Relaxed structures: F-43m AlAs(100) on P42/nmc HfO2(001)

4 cells of AlAs(100) on 5 of HfO2(001), with [011] along [120]; the film is strained by −0.6% and −0.6% in the plane and +0.6% along its normal. The learned potential PET-MAD placed the film on the substrate, for up to three pairs of terminations. DFT then relaxed up to 6 Å on each side of the interface, with the rest of the substrate held and the rest of the film rigid, and the same atoms of each slab alone.

The interface (28 Al, 28 As, 35 Hf and 70 O atoms), relaxed in r2SCAN+rVV10:
161
Lattice="3.5642 7.1284 0 -7.1284 3.5642 0 0 0 50.4" pbc="T T F"
O -5.373 3.572 6.707
O -1.809 3.572 6.707
O 1.755 3.572 6.707
O -1.809 7.136 6.707
O 1.755 7.136 6.707
Hf -1.805 1.789 7.651
Hf -5.369 5.354 7.651
Hf -1.805 5.354 7.651
Hf 1.76 5.354 7.651
Hf -1.805 8.918 7.651
O -0.022 1.791 8.585
O -3.586 5.355 8.585
O -0.022 5.355 8.585
O -3.586 8.92 8.585
O -0.022 8.92 8.585
O -5.367 3.571 9.316
O -1.803 3.571 9.316
O 1.761 3.571 9.316
O -1.803 7.135 9.316
O 1.761 7.135 9.316
Hf -3.588 3.565 10.289
Hf -0.024 3.565 10.289
Hf -3.588 7.129 10.289
Hf -0.024 7.129 10.289
Hf 3.541 7.129 10.289
O -0.004 1.783 11.288
O -3.569 5.347 11.288
O -0.004 5.347 11.288
O -3.569 8.911 11.288
O -0.004 8.911 11.288
O -5.345 3.564 11.886
O -1.78 3.564 11.886
O -5.345 7.129 11.886
O -1.78 7.129 11.886
O 1.784 7.129 11.886
Hf -1.782 1.782 12.899
Hf -5.346 5.346 12.899
Hf -1.782 5.346 12.899
Hf 1.782 5.346 12.899
Hf -1.782 8.911 12.899
O -3.564 1.782 13.938
O 0 1.782 13.938
O -3.564 5.346 13.938
O 0 5.346 13.938
O -3.564 8.911 13.938
O -5.346 3.564 14.437
O -1.782 3.564 14.437
O 1.782 3.564 14.437
O -1.782 7.128 14.437
O 1.782 7.128 14.437
Hf 0 0 15.476
Hf -3.564 3.564 15.476
Hf 0 3.564 15.476
Hf -3.564 7.128 15.476
Hf 0 7.128 15.476
O -3.564 1.782 16.514
O 0 1.782 16.514
O -3.564 5.346 16.514
O 0 5.346 16.514
O -3.564 8.911 16.514
O -5.346 3.564 17.013
O -1.782 3.564 17.013
O 1.782 3.564 17.013
O -1.782 7.128 17.013
O 1.782 7.128 17.013
Hf -1.782 1.782 18.052
Hf -5.346 5.346 18.052
Hf -1.782 5.346 18.052
Hf 1.782 5.346 18.052
Hf -1.782 8.911 18.052
O 0.011 1.643 19.037
O -3.557 5.288 19.046
O -3.571 8.852 19.045
O -0.012 5.362 19.089
O 0 8.873 19.075
O -1.732 3.542 19.641
O 1.744 3.538 19.576
O -5.327 3.488 19.707
O -1.805 7.092 19.725
O 1.788 7.126 19.701
Hf -3.519 3.626 20.609
Hf -3.661 7.165 20.623
Hf 0.007 0.062 20.697
Hf 0.04 3.758 20.71
Hf -0.02 7.2 20.67
O -3.783 5.354 21.55
O 0.05 1.903 21.608
O 0.394 5.496 21.625
O -3.591 8.91 21.593
O -3.439 1.863 21.672
O -5.296 7.187 22.245
O -1.631 3.882 22.29
O -5.468 3.529 22.54
O -1.464 7.099 22.522
O 2.048 7.253 22.49
Hf -1.616 2.005 23.159
Hf -5.293 5.418 23.204
Hf 2.007 5.405 23.216
Hf -1.395 8.905 23.439
Hf -1.721 5.416 23.645
O -3.606 5.544 24.093
O -3.21 2.373 24.156
O -3.34 8.55 24.155
O 0.04 2.319 24.253
O 0.292 5.053 24.277
Al 0.146 3.697 25.493
Al -3.273 8.455 25.958
As -0.899 8.039 26.203
As -1.987 4.407 26.339
As 2.6 6.841 26.507
As -5.073 6.552 26.638
Al -3.245 2.724 27.64
Al -1.53 6.329 27.842
Al 0.504 1.177 27.861
Al 2.078 4.956 28.118
As -1.397 2.053 29.217
As -4.873 3.759 29.242
As 0.227 5.689 29.433
As -3.186 7.428 29.362
Al -0.561 3.8 30.748
Al -4.081 5.602 30.725
Al 1.286 7.451 30.747
Al -2.262 9.187 30.752
As 1.267 2.945 32.172
As -2.297 4.727 32.172
As 3.049 6.509 32.172
As -0.515 8.291 32.172
Al 0.376 1.162 33.597
Al -3.188 2.945 33.597
Al 2.158 4.727 33.597
Al -1.406 6.509 33.597
As -1.406 2.054 35.022
As -4.971 3.836 35.022
As 0.376 5.618 35.022
As -3.188 7.4 35.022
Al -0.515 3.836 36.447
Al -4.08 5.618 36.447
Al 1.267 7.4 36.447
Al -2.297 9.182 36.447
As 1.267 2.945 37.871
As -2.297 4.727 37.871
As 3.049 6.509 37.871
As -0.515 8.291 37.871
Al 0.376 1.162 39.296
Al -3.188 2.945 39.296
Al 2.158 4.727 39.296
Al -1.406 6.509 39.296
As -1.42 2.058 40.715
As -4.957 3.829 40.714
As 0.389 5.612 40.714
As -3.202 7.405 40.715
Al -0.52 3.836 42.17
Al -4.077 5.615 42.175
Al 1.269 7.397 42.175
Al -2.302 9.182 42.17
Al -3.185 2.943 43.513
Al 2.161 4.725 43.513
As 1.132 2.682 43.649
As -0.65 8.028 43.649
As -2.162 4.989 43.657
As 3.184 6.771 43.657

The strained slab of F-43m AlAs(100) alone (28 Al and 28 As atoms), relaxed in r2SCAN+rVV10:
56
Lattice="3.5642 7.1284 0 -7.1284 3.5642 0 0 0 30.72" pbc="T T F"
As -2.592 4.907 6.692
As -5.613 6.417 6.691
As 2.755 6.689 6.692
As -0.266 8.199 6.692
Al -0.538 3.879 6.754
Al -2.32 9.226 6.755
Al 0.352 1.207 8.202
Al -3.212 2.989 8.202
Al 2.134 4.771 8.202
Al -1.43 6.554 8.202
As -1.426 2.108 9.659
As -5 3.87 9.658
As 0.346 5.652 9.658
As -3.208 7.455 9.659
Al -0.539 3.88 11.091
Al -4.103 5.662 11.076
Al 1.243 7.444 11.076
Al -2.321 9.226 11.09
As 1.243 2.988 12.508
As -2.322 4.77 12.508
As 3.025 6.552 12.508
As -0.54 8.334 12.508
Al 0.351 1.206 13.933
Al -3.213 2.988 13.933
Al 2.134 4.77 13.933
Al -1.431 6.552 13.933
As -1.431 2.097 15.357
As -4.995 3.879 15.357
As 0.351 5.661 15.357
As -3.213 7.443 15.357
Al -0.54 3.879 16.782
Al -4.104 5.661 16.782
Al 1.243 7.443 16.782
Al -2.322 9.225 16.782
As 1.243 2.988 18.207
As -2.322 4.77 18.207
As 3.025 6.552 18.207
As -0.54 8.334 18.207
Al 0.351 1.206 19.631
Al -3.213 2.988 19.631
Al 2.134 4.77 19.631
Al -1.431 6.552 19.631
As -4.981 3.873 21.05
As 0.365 5.655 21.05
As -1.444 2.101 21.05
As -3.226 7.448 21.05
Al -0.544 3.879 22.505
Al -4.101 5.658 22.51
Al 1.245 7.441 22.51
Al -2.326 9.225 22.505
Al -3.209 2.986 23.849
Al 2.137 4.768 23.849
As 1.108 2.725 23.985
As -2.186 5.032 23.992
As 3.16 6.814 23.992
As -0.674 8.071 23.985

The interface (28 Al, 28 As, 35 Hf and 70 O atoms), relaxed in r2SCAN+rVV10:
161
Lattice="3.5642 7.1284 0 -7.1284 3.5642 0 0 0 51.84" pbc="T T F"
O -5.373 3.572 6.818
O -1.809 3.572 6.818
O 1.755 3.572 6.818
O -1.809 7.136 6.818
O 1.755 7.136 6.818
Hf -1.805 1.789 7.762
Hf -5.369 5.354 7.762
Hf -1.805 5.354 7.762
Hf 1.76 5.354 7.762
Hf -1.805 8.918 7.762
O -0.022 1.791 8.696
O -3.586 5.355 8.696
O -0.022 5.355 8.696
O -3.586 8.92 8.696
O -0.022 8.92 8.696
O -5.367 3.571 9.427
O -1.803 3.571 9.427
O 1.761 3.571 9.427
O -1.803 7.135 9.427
O 1.761 7.135 9.427
Hf -3.588 3.565 10.4
Hf -0.024 3.565 10.4
Hf -3.588 7.129 10.4
Hf -0.024 7.129 10.4
Hf 3.541 7.129 10.4
O -0.004 1.783 11.399
O -3.569 5.347 11.399
O -0.004 5.347 11.399
O -3.569 8.911 11.399
O -0.004 8.911 11.399
O -5.345 3.564 11.997
O -1.78 3.564 11.997
O -5.345 7.129 11.997
O -1.78 7.129 11.997
O 1.784 7.129 11.997
Hf -1.782 1.782 13.01
Hf -5.346 5.346 13.01
Hf -1.782 5.346 13.01
Hf 1.782 5.346 13.01
Hf -1.782 8.911 13.01
O -3.564 1.782 14.049
O 0 1.782 14.049
O -3.564 5.346 14.049
O 0 5.346 14.049
O -3.564 8.911 14.049
O -5.346 3.564 14.548
O -1.782 3.564 14.548
O 1.782 3.564 14.548
O -1.782 7.128 14.548
O 1.782 7.128 14.548
Hf 0 0 15.586
Hf -3.564 3.564 15.586
Hf 0 3.564 15.586
Hf -3.564 7.128 15.586
Hf 0 7.128 15.586
O -3.564 1.782 16.625
O 0 1.782 16.625
O -3.564 5.346 16.625
O 0 5.346 16.625
O -3.564 8.911 16.625
O -5.346 3.564 17.124
O -1.782 3.564 17.124
O 1.782 3.564 17.124
O -1.782 7.128 17.124
O 1.782 7.128 17.124
Hf -1.782 1.782 18.163
Hf -5.346 5.346 18.163
Hf -1.782 5.346 18.163
Hf 1.782 5.346 18.163
Hf -1.782 8.911 18.163
O -3.558 1.802 19.225
O -0.015 1.771 19.151
O -3.564 5.311 19.187
O 0.01 5.337 19.215
O -3.563 8.879 19.201
O -5.364 3.523 19.736
O -5.336 7.129 19.655
O -1.737 7.119 19.652
O 1.79 7.123 19.748
O -1.768 3.555 19.84
Hf 0.058 3.578 20.748
Hf -3.539 7.205 20.698
Hf -0.015 0.052 20.794
Hf -3.63 3.513 20.767
Hf 0.004 7.109 20.756
O 0.423 1.818 21.599
O -3.438 5.336 21.727
O 0.021 5.348 21.849
O 0.104 8.855 21.848
O -3.435 8.989 21.796
O -1.822 7.177 22.141
O -5.117 7.234 22.193
O -5.081 3.566 22.427
O 1.885 7.121 22.408
O -1.525 3.434 22.606
Hf -1.827 5.364 23.081
Hf -5.29 5.497 23.323
Hf -1.652 8.886 23.273
Hf 1.969 5.278 23.449
Hf -1.825 1.669 23.553
O 0.12 1.338 23.959
O -3.384 5.238 24.44
O -3.328 9.018 24.398
O -3.675 2.284 24.577
O 1.432 3.58 24.572
As -0.429 6.475 24.943
As -0.822 1.275 26.026
Al -2.497 5.463 26.045
Al -4.022 9.607 26.08
Al -0.222 8.602 26.194
Al 1.355 4.101 26.284
As -0.758 4.344 27.568
As -4.229 6.174 27.578
As -2.116 9.466 27.566
As 1.241 7.928 27.94
Al -5.012 4.278 28.964
Al 0.3 5.995 29.07
Al -3.137 7.808 29.066
Al -1.427 2.628 29.191
As 0.39 1.629 30.484
As -3.27 3.471 30.525
As 2.167 5.173 30.465
As -1.398 6.959 30.54
Al 1.253 3.417 31.933
Al -2.311 5.199 31.933
Al 3.035 6.982 31.933
Al -0.529 8.764 31.933
As -0.529 4.308 33.358
As -4.093 6.091 33.358
As 1.253 7.873 33.358
As -2.311 9.655 33.358
Al -1.42 2.526 34.783
Al -4.984 4.308 34.783
Al 0.362 6.091 34.783
Al -3.202 7.873 34.783
As 0.362 1.635 36.208
As -3.202 3.417 36.208
As 2.144 5.199 36.208
As -1.42 6.982 36.208
Al 1.253 3.417 37.632
Al -2.311 5.199 37.632
Al 3.035 6.982 37.632
Al -0.529 8.764 37.632
As -0.529 4.308 39.057
As -4.093 6.091 39.057
As 1.253 7.873 39.057
As -2.311 9.655 39.057
Al -1.413 2.548 40.479
Al -4.997 4.29 40.471
Al 0.349 6.072 40.471
Al -3.195 7.894 40.479
As 0.363 1.63 41.908
As -3.211 3.42 41.91
As 2.135 5.202 41.91
As -1.42 6.976 41.908
Al -2.782 5.431 43.238
Al -5.422 6.751 43.233
Al 2.564 7.213 43.238
Al -0.076 8.534 43.233
As -4.077 6.146 45.031
As 1.269 7.928 45.031

The strained slab of F-43m AlAs(100) alone (28 Al and 28 As atoms), relaxed in r2SCAN+rVV10:
56
Lattice="3.5642 7.1284 0 -7.1284 3.5642 0 0 0 33.6" pbc="T T F"
As 0.218 1.691 6.539
As -1.35 6.929 6.532
Al -0.302 0.31 8.311
Al 1.011 2.934 8.311
Al -2.05 5.64 8.309
Al -0.739 8.262 8.31
As -4.086 6.061 9.633
As -2.3 9.636 9.632
As -0.518 4.29 9.671
As 1.26 7.844 9.671
Al -1.431 2.512 11.105
Al -4.954 4.273 11.09
Al 0.385 6.059 11.116
Al -3.22 7.861 11.081
As 0.374 1.607 12.513
As -3.197 3.393 12.536
As 2.155 5.172 12.535
As -1.425 6.962 12.514
Al 1.26 3.391 13.949
Al -2.304 5.173 13.949
Al 3.043 6.956 13.949
Al -0.522 8.738 13.949
As -0.522 4.282 15.374
As -4.086 6.065 15.374
As 1.26 7.847 15.374
As -2.304 9.629 15.374
Al -1.413 2.5 16.798
Al -4.977 4.282 16.798
Al 0.369 6.065 16.798
Al -3.195 7.847 16.798
As 0.369 1.609 18.223
As -3.195 3.391 18.223
As 2.151 5.173 18.223
As -1.413 6.956 18.223
Al 1.26 3.391 19.648
Al -2.304 5.173 19.648
Al 3.043 6.956 19.648
Al -0.522 8.738 19.648
As -0.522 4.282 21.072
As -4.086 6.065 21.072
As 1.26 7.847 21.072
As -2.304 9.629 21.072
Al -1.405 2.522 22.494
Al -4.99 4.264 22.486
Al 0.356 6.046 22.486
Al -3.187 7.868 22.494
As 0.37 1.604 23.924
As -3.204 3.394 23.926
As 2.143 5.176 23.926
As -1.412 6.95 23.924
Al -5.415 6.725 25.248
Al -0.069 8.508 25.248
Al -2.775 5.404 25.253
Al 2.572 7.187 25.253
As -4.07 6.119 27.046
As 1.276 7.902 27.046
